Relaxed point defects in BiNbO4 (Pnna)

Each is one defect in a periodic cell, named by the atoms that it adds and removes. Nearby atoms may have rearranged, and its site needn't be the most stable one. Unless it was free, the lattice is the bulk crystal's, which may come from another functional.

Pb in place of one Bi atom (Bi31Nb32O128Pb, charge -1), relaxed in r2SCAN:
192
Lattice="11.4203 0 10.0313 -11.4203 0 10.0313 0 -11.728 10.0313" pbc="T T T"
Bi -1.414 -0.001 3.891
Bi 4.272 -0.001 3.892
O -3.301 -1.157 4.606
O 2.4 -1.167 4.61
O -2.044 -3.629 4.991
O 0.818 -3.641 5.084
O -0.449 -1.161 5.425
Bi -4.28 -0.001 6.135
Bi 1.428 0 6.132
Nb -0.86 -2.939 6.274
Bi 1.416 -5.879 6.424
O -0.457 -4.704 7.134
O -4.902 -2.236 7.496
O 0.804 -2.227 7.504
O -2.048 -2.237 7.556
O 3.658 -2.238 7.554
O 0.438 -7.033 7.946
O -3.312 -4.707 7.938
O 2.399 -4.709 7.942
Bi -1.423 -5.886 8.649
Nb 0.869 -8.835 8.799
Nb -3.719 -2.934 8.776
Nb 1.991 -2.934 8.778
Bi -7.165 -0.013 8.92
Bi -1.429 -0.002 8.913
O 0.425 -10.555 9.593
O -8.985 -1.177 9.602
O -3.309 -1.159 9.624
O 2.405 -1.158 9.623
O 8.098 -1.161 9.616
O -0.803 -8.096 10.014
O -7.759 -3.638 10.016
O -2.052 -3.626 10.009
O 3.656 -3.627 10.01
O 2.058 -8.083 10.056
O -4.908 -3.621 10.063
O 0.804 -3.619 10.064
O 6.502 -3.625 10.056
O -0.455 -1.155 10.443
O 5.254 -1.154 10.445
O -6.171 -1.154 10.455
Bi 1.428 0.001 11.149
Bi 7.143 -0.002 11.145
Pb 1.428 -11.723 11.316
Nb -1.987 -8.796 11.292
Nb 3.734 -8.795 11.263
Nb -6.578 -2.932 11.293
Nb -0.865 -2.933 11.288
Nb 4.845 -2.929 11.287
Bi -4.282 -5.862 11.422
Bi 1.439 -5.873 11.412
Bi 7.139 -5.863 11.418
O -2.403 -7.02 12.132
O 3.327 -6.982 12.09
O -6.16 -4.706 12.137
O -0.455 -4.698 12.134
O 5.266 -4.694 12.137
O -3.66 -9.491 12.513
O 2.091 -9.399 12.546
O -4.906 -2.234 12.518
O 0.803 -2.226 12.515
O 6.512 -2.23 12.515
O -0.802 -9.474 12.582
O 4.914 -9.487 12.562
O -10.66 -2.325 12.554
O -7.765 -2.26 12.585
O -2.052 -2.232 12.569
O 3.658 -2.229 12.567
O 9.36 -2.246 12.566
O -5.256 -7.027 12.945
O 6.162 -7.022 12.945
O -3.31 -4.704 12.949
O 2.399 -4.696 12.944
O 0.458 -7.007 12.958
O -9.026 -4.723 12.963
O 8.11 -4.71 12.951
Bi 4.278 -5.863 13.647
Bi -7.141 -5.87 13.66
Bi -1.425 -5.858 13.661
Nb -4.848 -8.796 13.794
Nb 0.868 -8.777 13.808
Nb 6.568 -8.798 13.786
Nb -9.434 -2.949 13.809
Nb -3.717 -2.931 13.795
Nb 1.99 -2.93 13.792
Nb 7.708 -2.929 13.786
Bi -1.429 0.001 13.929
Bi 4.286 -0.003 13.928
O -5.253 -10.572 14.637
O 0.458 -10.563 14.636
O 6.158 -10.573 14.635
O -3.309 -1.158 14.642
O 2.405 -1.157 14.642
O -6.519 -8.106 15.014
O -0.811 -8.085 15.027
O 4.899 -8.103 15.018
O -7.753 -3.648 15.031
O -2.044 -3.624 15.017
O 3.665 -3.629 15.007
O -3.661 -8.102 15.073
O 2.039 -8.083 15.109
O 7.749 -8.097 15.07
O -4.904 -3.623 15.077
O 0.806 -3.623 15.076
O 6.527 -3.627 15.075
O -2.397 -10.568 15.448
O 3.303 -10.565 15.451
O -6.169 -1.158 15.453
O -0.456 -1.153 15.461
O 5.263 -1.157 15.455
Bi -4.285 0.001 16.168
Nb -7.702 -8.8 16.307
Nb -1.992 -8.795 16.304
Nb 3.716 -8.79 16.306
Nb 9.424 -8.792 16.291
Nb -6.572 -2.934 16.304
Nb -0.863 -2.929 16.308
Nb 4.851 -2.937 16.292
Bi -4.282 -5.863 16.431
Bi 7.138 -5.862 16.436
Bi 1.441 -5.844 16.457
O -8.109 -7.024 17.147
O -2.405 -7.022 17.146
O 9.017 -7.02 17.139
O -6.158 -4.704 17.15
O 5.261 -4.705 17.145
O 3.314 -7.022 17.16
O -0.454 -4.702 17.153
O -9.364 -9.495 17.518
O -3.657 -9.491 17.52
O 2.052 -9.498 17.53
O 7.757 -9.489 17.523
O -4.907 -2.235 17.524
O 0.797 -2.229 17.528
O -6.508 -9.487 17.579
O -0.803 -9.494 17.581
O 4.904 -9.494 17.583
O 10.614 -9.475 17.561
O 3.66 -2.256 17.564
O -2.058 -2.244 17.582
O -5.254 -7.024 17.954
O 0.454 -7.021 17.968
O 6.166 -7.023 17.965
O -3.313 -4.708 17.958
O 2.414 -4.697 17.984
Bi -7.131 -5.871 18.679
Bi -1.435 -5.858 18.68
Bi 4.275 -5.841 18.682
Nb -4.842 -8.797 18.811
Nb 0.865 -8.793 18.808
Nb 6.575 -8.791 18.807
Nb -3.723 -2.93 18.812
Nb 1.987 -2.89 18.833
Bi 4.285 -11.727 18.944
Bi 10.022 -11.715 18.949
O -5.241 -10.569 19.645
O 0.453 -10.572 19.65
O 6.166 -10.57 19.651
O -6.484 -8.067 20.034
O -0.8 -8.105 20.038
O 4.909 -8.106 20.038
O -2.08 -3.663 20.037
O -3.647 -8.1 20.083
O 2.053 -8.106 20.09
O 7.765 -8.102 20.089
O 0.8 -3.642 20.096
O -8.061 -10.512 20.438
O -0.508 -1.215 20.441
O -2.4 -10.571 20.472
O 3.309 -10.571 20.471
O 9.026 -10.572 20.481
Bi -4.287 -11.725 21.178
Nb -1.989 -8.8 21.318
Nb 3.721 -8.795 21.319
Nb -0.878 -2.932 21.293
Bi 1.415 -5.85 21.444
O -0.47 -4.744 22.125
O -2.409 -7.033 22.164
O 3.312 -7.028 22.16
O -3.657 -9.495 22.543
O 2.053 -9.499 22.542
O -0.802 -9.504 22.595
O 4.907 -9.499 22.598
O 0.454 -7.035 22.971
Bi -1.424 -5.866 23.678
Nb 0.867 -8.796 23.822
O 0.453 -10.571 24.671
O -0.809 -8.103 25.035
O 2.051 -8.1 25.102
O -2.41 -10.568 25.481
O 3.31 -10.572 25.486
Bi 1.428 -11.727 26.203

Pb in place of one Bi atom (Bi31Nb32O128Pb, charge +1), relaxed in r2SCAN:
192
Lattice="11.4203 0 10.0313 -11.4203 0 10.0313 0 -11.728 10.0313" pbc="T T T"
O 0.952 -1.796 2.459
Bi -1.428 -0.031 3.907
O -3.317 -1.164 4.622
O 2.451 -1.161 4.689
O 0.76 -3.547 4.915
O -2.066 -3.642 5.012
O -0.462 -1.149 5.468
Bi -4.296 0 6.137
Bi 1.429 0 6.183
Nb -0.87 -2.928 6.276
Bi 1.455 -5.884 6.4
O -0.426 -4.707 7.083
O 0.822 -2.263 7.481
O -4.911 -2.239 7.507
O -2.047 -2.243 7.565
O 3.668 -2.235 7.553
O 0.485 -7.015 7.94
O -3.299 -4.703 7.934
O 2.418 -4.705 7.927
Bi -1.413 -5.845 8.632
Nb 0.859 -8.795 8.779
Nb -3.718 -2.933 8.781
Nb 1.996 -2.937 8.786
Bi -7.128 -0.032 8.916
Bi -1.425 -0.003 8.921
Bi 4.286 -0.002 8.922
O 0.424 -10.555 9.649
O -3.293 -1.165 9.629
O 2.399 -1.162 9.624
O 8.111 -1.16 9.627
O -8.981 -1.178 9.66
O -0.814 -8.08 10
O -7.746 -3.655 10.003
O -2.042 -3.635 10.01
O 3.673 -3.625 9.991
O 2.03 -8.176 10.118
O -4.889 -3.646 10.066
O 0.806 -3.647 10.053
O 6.524 -3.635 10.065
O -6.118 -1.185 10.412
O -0.445 -1.167 10.446
O 5.252 -1.162 10.452
Bi -4.27 -0.004 11.151
Bi 1.43 0.001 11.152
Nb -2.004 -8.792 11.273
Nb 3.714 -8.84 11.284
Nb -6.558 -2.939 11.274
Nb -0.854 -2.941 11.288
Nb 4.854 -2.948 11.291
Bi -4.281 -5.865 11.42
Bi 1.406 -5.895 11.434
Bi 7.139 -5.865 11.42
O -2.419 -7.031 12.135
O -6.142 -4.698 12.14
O -0.444 -4.733 12.13
O 5.227 -4.744 12.112
O 3.214 -7.163 12.238
O 1.906 -9.936 12.483
O -3.688 -9.483 12.495
O 0.819 -2.262 12.511
O 6.524 -2.257 12.509
O -4.875 -2.246 12.501
O -0.857 -9.538 12.559
O 4.862 -9.512 12.621
O -2.03 -2.255 12.579
O 3.668 -2.266 12.579
O -7.707 -2.2 12.564
O 9.416 -2.224 12.625
O 0.414 -7.106 12.898
O 6.153 -7.038 12.938
O 8.122 -4.697 12.944
O -8.979 -4.628 12.906
O -5.269 -7.015 12.958
O -3.295 -4.719 12.962
O 2.392 -4.748 12.961
Bi -7.129 -5.85 13.653
Bi -1.434 -5.882 13.652
Bi 4.267 -5.907 13.666
Nb 0.816 -8.863 13.783
Nb -4.849 -8.792 13.795
Nb 6.575 -8.795 13.802
Nb -9.381 -2.866 13.785
Nb -3.712 -2.938 13.797
Nb 2.001 -2.95 13.796
Nb 7.703 -2.936 13.804
Bi 4.288 -11.703 13.939
Bi -1.42 -0.002 13.931
Bi 4.282 -0.004 13.929
O -5.266 -10.567 14.638
O 6.177 -10.57 14.649
O -3.292 -1.167 14.643
O 2.403 -1.17 14.637
O 0.411 -10.575 14.713
O 2.101 -8.184 14.938
O -0.764 -8.162 14.996
O -6.513 -8.091 15.03
O 4.926 -8.093 15.04
O 3.659 -3.65 15.032
O -7.796 -3.575 15
O -2.046 -3.643 15.032
O -3.645 -8.096 15.063
O 7.769 -8.097 15.073
O -4.915 -3.632 15.07
O 0.816 -3.631 15.093
O 6.51 -3.63 15.08
O -2.423 -10.572 15.459
O 3.321 -10.581 15.497
O -6.138 -1.158 15.463
O -0.449 -1.162 15.46
O 5.25 -1.165 15.461
Bi -4.265 -0.002 16.168
Nb -7.695 -8.798 16.305
Nb -1.988 -8.819 16.294
Nb 3.729 -8.804 16.306
Nb 9.433 -8.789 16.301
Nb -6.575 -2.913 16.294
Nb -0.867 -2.933 16.305
Nb 4.845 -2.942 16.303
Bi -4.281 -5.864 16.445
Bi 7.138 -5.864 16.442
Bi 1.403 -5.842 16.433
O -2.383 -7.025 17.119
O 3.286 -7.02 17.108
O -6.177 -4.703 17.125
O -8.111 -7.024 17.157
O 9.023 -7.019 17.151
O -0.451 -4.704 17.161
O 5.255 -4.708 17.159
O -9.363 -9.492 17.544
O -3.645 -9.485 17.533
O 2.034 -9.463 17.506
O 7.766 -9.487 17.531
O -4.918 -2.243 17.54
O -6.506 -9.487 17.586
O -0.81 -9.498 17.58
O 4.904 -9.488 17.594
O 10.622 -9.488 17.588
O -2.059 -2.246 17.586
O 0.797 -2.235 17.555
O 3.652 -2.245 17.59
O -5.259 -7.022 17.981
O 0.438 -7.027 17.955
O 6.154 -7.028 17.962
O -3.306 -4.711 17.986
O 2.368 -4.718 17.979
Bi -1.428 -5.899 18.671
Bi 4.269 -5.889 18.665
Bi -7.135 -5.835 18.67
Nb -4.838 -8.805 18.806
Nb 0.863 -8.791 18.816
Nb 6.576 -8.796 18.811
Nb -3.724 -2.925 18.807
Nb 2 -2.933 18.813
Bi 9.99 -11.7 18.947
O -5.25 -10.573 19.653
O 0.464 -10.571 19.65
O 6.154 -10.567 19.657
O -0.813 -8.108 20.02
O 4.902 -8.098 20.039
O -6.521 -8.135 20.083
O -3.662 -8.093 20.089
O 2.054 -8.081 20.079
O 7.749 -8.08 20.092
O -2.035 -3.595 20.083
O 0.832 -3.549 20.159
O 8.975 -10.542 20.436
O -8.086 -10.644 20.514
O -2.394 -10.567 20.479
O 3.303 -10.561 20.473
O -0.477 -1.079 20.526
Pb -9.991 -11.727 21.18
Bi 7.13 -11.725 21.182
Nb -1.995 -8.784 21.321
Nb 3.713 -8.79 21.319
Nb -0.853 -2.891 21.318
Bi 1.453 -5.832 21.465
O -2.368 -6.986 22.139
O 3.304 -6.995 22.156
O -0.356 -4.567 22.273
O -3.667 -9.472 22.534
O 2.038 -9.466 22.536
O -0.809 -9.469 22.607
O 4.888 -9.479 22.607
O 0.463 -6.985 22.986
Bi -1.411 -5.827 23.697
Nb 0.858 -8.779 23.826
O 0.458 -10.561 24.666
O -0.799 -8.083 25.06
O 2.046 -8.094 25.116
O -2.393 -10.563 25.486
O 3.308 -10.567 25.486
Bi 1.431 -11.727 26.191

Pb in place of one Bi atom (Bi31Nb32O128Pb, atomic moments summing to 0.8 μB), relaxed in r2SCAN:
192
Lattice="11.4203 0 10.0313 -11.4203 0 10.0313 0 -11.728 10.0313" pbc="T T T"
Bi -1.421 -0.01 3.895
O -3.305 -1.162 4.61
O 2.419 -1.167 4.634
O -2.048 -3.632 4.994
O 0.803 -3.615 5.029
O -0.451 -1.158 5.435
Bi -4.282 -0.001 6.134
Bi 1.428 0 6.146
Nb -0.863 -2.934 6.273
Bi 1.429 -5.871 6.407
O -0.447 -4.706 7.114
O -4.904 -2.238 7.499
O 0.809 -2.238 7.498
O -2.048 -2.239 7.556
O 3.662 -2.24 7.556
O 0.452 -7.024 7.935
O -3.308 -4.707 7.935
O 2.404 -4.709 7.936
Bi -1.424 -5.868 8.643
Nb 0.863 -8.806 8.784
Nb -3.717 -2.934 8.778
Nb 1.993 -2.935 8.78
Bi -7.131 -0.018 8.916
Bi -1.425 -0.003 8.915
Bi 4.282 -0.001 8.915
O 0.419 -10.558 9.605
O -8.973 -1.178 9.618
O -3.302 -1.162 9.625
O 2.403 -1.162 9.626
O 8.102 -1.161 9.625
O -0.811 -8.093 10.004
O -7.748 -3.646 10.007
O -2.046 -3.63 10.007
O 3.662 -3.631 10.006
O 2.043 -8.111 10.076
O -4.899 -3.628 10.066
O 0.808 -3.63 10.064
O 6.516 -3.628 10.064
O -6.15 -1.163 10.448
O -0.451 -1.16 10.445
O 5.253 -1.159 10.446
Bi -4.277 -0.002 11.153
Bi 1.428 0 11.152
Nb -1.994 -8.795 11.285
Nb 3.722 -8.808 11.279
Nb -6.57 -2.937 11.286
Nb -0.861 -2.935 11.287
Nb 4.847 -2.936 11.287
Bi -4.282 -5.864 11.422
Bi 1.423 -5.872 11.425
Bi 7.138 -5.865 11.421
O -2.405 -7.021 12.13
O -6.155 -4.706 12.138
O -0.45 -4.71 12.133
O 5.252 -4.713 12.13
O 3.282 -7.056 12.157
O 2.031 -9.579 12.513
O -3.668 -9.487 12.508
O -4.897 -2.239 12.516
O 0.809 -2.239 12.514
O 6.517 -2.24 12.513
O -10.6 -2.142 12.526
O -0.82 -9.489 12.577
O 4.895 -9.496 12.578
O -7.748 -2.249 12.581
O -2.045 -2.242 12.572
O 3.662 -2.243 12.57
O 9.379 -2.241 12.582
O -5.261 -7.023 12.95
O 0.449 -7.041 12.941
O 6.157 -7.027 12.943
O -9.017 -4.694 12.949
O 8.115 -4.708 12.95
O -3.305 -4.71 12.956
O 2.4 -4.715 12.951
Bi -7.137 -5.864 13.66
Bi -1.428 -5.868 13.659
Bi 4.277 -5.873 13.66
Nb -4.848 -8.796 13.795
Nb 0.851 -8.808 13.796
Nb 6.571 -8.797 13.792
Nb -9.417 -2.921 13.797
Nb -3.716 -2.934 13.797
Nb 1.994 -2.936 13.795
Nb 7.705 -2.933 13.793
Bi 4.28 -11.723 13.928
Bi -1.423 -0.002 13.93
Bi 4.283 -0.003 13.928
O -5.258 -10.572 14.636
O 6.163 -10.572 14.637
O -3.303 -1.161 14.642
O 2.405 -1.163 14.641
O 0.443 -10.569 14.655
O -6.518 -8.102 15.019
O -0.798 -8.11 15.016
O 4.904 -8.102 15.02
O -7.765 -3.627 15.023
O -2.045 -3.633 15.024
O 3.665 -3.637 15.015
O -3.659 -8.101 15.075
O 2.054 -8.113 15.051
O 7.755 -8.096 15.07
O -4.904 -3.626 15.081
O 0.809 -3.624 15.082
O 6.521 -3.63 15.076
O -2.403 -10.571 15.453
O 3.307 -10.569 15.46
O -6.161 -1.158 15.46
O -0.451 -1.157 15.463
O 5.26 -1.161 15.456
Bi -4.281 0 16.166
Nb -7.701 -8.799 16.306
Nb -1.992 -8.803 16.301
Nb 3.719 -8.797 16.303
Nb 9.427 -8.793 16.295
Nb -6.573 -2.929 16.302
Nb -0.863 -2.931 16.306
Nb 4.849 -2.938 16.296
Bi -4.282 -5.865 16.44
Bi 1.427 -5.856 16.439
Bi 7.137 -5.864 16.437
O -8.11 -7.022 17.148
O -2.4 -7.025 17.141
O 3.304 -7.021 17.137
O 9.019 -7.019 17.141
O -6.161 -4.703 17.149
O 5.259 -4.707 17.148
O -0.452 -4.704 17.155
O -9.368 -9.489 17.525
O -3.655 -9.492 17.524
O 2.048 -9.488 17.523
O 7.759 -9.488 17.524
O -4.908 -2.235 17.53
O 0.799 -2.234 17.54
O -6.511 -9.492 17.582
O -0.806 -9.495 17.582
O 4.904 -9.494 17.583
O 10.614 -9.483 17.569
O 3.658 -2.252 17.572
O -2.056 -2.242 17.584
O -5.258 -7.025 17.968
O 0.45 -7.024 17.962
O 6.161 -7.026 17.962
O -3.308 -4.709 17.972
O 2.399 -4.709 17.974
Bi -7.135 -5.862 18.675
Bi -1.431 -5.872 18.674
Bi 4.278 -5.864 18.674
Nb -4.842 -8.802 18.809
Nb 0.863 -8.795 18.81
Nb 6.573 -8.795 18.808
Nb -3.721 -2.929 18.81
Nb 1.995 -2.921 18.818
Bi 9.993 -11.715 18.945
O -5.242 -10.573 19.653
O 0.456 -10.571 19.651
O 6.161 -10.571 19.651
O -6.511 -8.108 20.042
O -0.805 -8.104 20.033
O 4.903 -8.105 20.034
O -2.049 -3.627 20.043
O -3.658 -8.099 20.088
O 2.049 -8.096 20.089
O 7.757 -8.096 20.09
O 0.82 -3.61 20.122
O -8.079 -10.566 20.46
O -2.397 -10.569 20.472
O 3.305 -10.568 20.471
O 9.005 -10.563 20.468
O -0.487 -1.158 20.47
Pb -9.992 -11.726 21.216
Bi 7.135 -11.727 21.183
Nb -1.991 -8.795 21.318
Nb 3.717 -8.796 21.318
Nb -0.865 -2.922 21.311
Bi 1.433 -5.855 21.456
O -2.394 -7.015 22.156
O 3.308 -7.017 22.158
O -0.425 -4.671 22.194
O -3.662 -9.486 22.539
O 2.047 -9.487 22.54
O -0.806 -9.493 22.598
O 4.901 -9.492 22.599
O 0.452 -7.018 22.976
Bi -1.422 -5.859 23.691
Nb 0.863 -8.792 23.824
O 0.455 -10.568 24.669
O -0.808 -8.098 25.042
O 2.05 -8.099 25.104
O -2.405 -10.567 25.482
O 3.309 -10.57 25.487
Bi 1.43 -11.726 26.197
